Relaxed structures: HfNi4Al3

In HfNi4Al3, one Al atom in 12 (8-fold site) was replaced by Si, Zn or Ge. All runs used one cell of 32 atoms, in which the atoms and the lattice relaxed.

HfNi4Al3 (R-3m), relaxed in r2SCAN:
{"group": "R-3m", "cell": {"a": 4.149, "c": 20.66}, "sites": [["Al", "3b", 0, 0, 0.5], ["Al", "6c", 0, 0, 0.2473], ["Hf", "3a", 0, 0, 0], ["Ni", "6c", 0, 0, 0.1268], ["Ni", "6c", 0, 0, 0.3812]]}

HfNi4Al3 (R-3m), relaxed in PBEsol:
{"group": "R-3m", "cell": {"a": 4.148, "c": 20.544}, "sites": [["Al", "3b", 0, 0, 0.5], ["Al", "6c", 0, 0, 0.2478], ["Hf", "3a", 0, 0, 0], ["Ni", "6c", 0, 0, 0.127], ["Ni", "6c", 0, 0, 0.3803]]}

Si substituting for Al (8-fold site) in HfNi4Al3 (R-3m), 1 in 12, relaxed in r2SCAN:
{"group": "R-3m", "cell": {"a": 8.245, "c": 20.865}, "sites": [["Al", "6c", 0, 0, 0.2535], ["Al", "9e", 0, 0.5, 0], ["Al", "18h", 0.0029, 0.5014, 0.2519], ["Hf", "3b", 0, 0, 0.5], ["Hf", "9d", 0, 0.5, 0.5], ["Ni", "6c", 0, 0, 0.1091], ["Ni", "6c", 0, 0, 0.3732], ["Ni", "18h", 0.0007, 0.5003, 0.8836], ["Ni", "18h", 0.0093, 0.5046, 0.6277], ["Si", "3a", 0, 0, 0]]}

Si substituting for Al (8-fold site) in HfNi4Al3 (R-3m), 1 in 12, relaxed in PBEsol:
{"group": "R-3m", "cell": {"a": 8.249, "c": 20.715}, "sites": [["Al", "6c", 0, 0, 0.2473], ["Al", "9d", 0, 0.5, 0.5], ["Al", "18h", 0.0031, 0.5016, 0.7513], ["Hf", "3a", 0, 0, 0], ["Hf", "9e", 0, 0.5, 0], ["Ni", "6c", 0, 0, 0.1269], ["Ni", "6c", 0, 0, 0.3896], ["Ni", "18h", 0.0007, 0.5003, 0.3823], ["Ni", "18h", 0.0098, 0.5049, 0.1277], ["Si", "3b", 0, 0, 0.5]]}

Zn substituting for Al (8-fold site) in HfNi4Al3 (R-3m), 1 in 12, relaxed in r2SCAN:
{"group": "R-3m", "cell": {"a": 8.313, "c": 20.575}, "sites": [["Al", "6c", 0, 0, 0.2526], ["Al", "9e", 0, 0.5, 0], ["Al", "18h", 0.0014, 0.5007, 0.7469], ["Hf", "3b", 0, 0, 0.5], ["Hf", "9d", 0, 0.5, 0.5], ["Ni", "6c", 0, 0, 0.1212], ["Ni", "6c", 0, 0, 0.3733], ["Ni", "18h", 0.0004, 0.5002, 0.1196], ["Ni", "18h", 0.004, 0.502, 0.3734], ["Zn", "3a", 0, 0, 0]]}

Zn substituting for Al (8-fold site) in HfNi4Al3 (R-3m), 1 in 12, relaxed in PBEsol:
{"group": "R-3m", "cell": {"a": 8.309, "c": 20.467}, "sites": [["Al", "6c", 0, 0, 0.2479], ["Al", "9d", 0, 0.5, 0.5], ["Al", "18h", 0.0018, 0.5009, 0.2473], ["Hf", "3a", 0, 0, 0], ["Hf", "9e", 0, 0.5, 0], ["Ni", "6c", 0, 0, 0.1268], ["Ni", "6c", 0, 0, 0.3782], ["Ni", "18h", 0.0005, 0.5003, 0.6203], ["Ni", "18h", 0.0039, 0.502, 0.8733], ["Zn", "3b", 0, 0, 0.5]]}

Ge substituting for Al (8-fold site) in HfNi4Al3 (R-3m), 1 in 12, relaxed in r2SCAN:
{"group": "R-3m", "cell": {"a": 8.281, "c": 20.803}, "sites": [["Al", "6c", 0, 0, 0.2472], ["Al", "9d", 0, 0.5, 0.5], ["Al", "18h", 0.0038, 0.5019, 0.7516], ["Ge", "3b", 0, 0, 0.5], ["Hf", "3a", 0, 0, 0], ["Hf", "9e", 0, 0.5, 0], ["Ni", "6c", 0, 0, 0.1269], ["Ni", "6c", 0, 0, 0.3864], ["Ni", "18h", 0.0002, 0.5001, 0.3827], ["Ni", "18h", 0.003, 0.5015, 0.1269]]}

Ge substituting for Al (8-fold site) in HfNi4Al3 (R-3m), 1 in 12, relaxed in PBEsol:
{"group": "R-3m", "cell": {"a": 8.276, "c": 20.694}, "sites": [["Al", "6c", 0, 0, 0.2477], ["Al", "9d", 0, 0.5, 0.5], ["Al", "18h", 0.0037, 0.5018, 0.7511], ["Ge", "3b", 0, 0, 0.5], ["Hf", "3a", 0, 0, 0], ["Hf", "9e", 0, 0.5, 0], ["Ni", "6c", 0, 0, 0.127], ["Ni", "6c", 0, 0, 0.3851], ["Ni", "18h", 0.0003, 0.5001, 0.382], ["Ni", "18h", 0.0035, 0.5017, 0.1271]]}
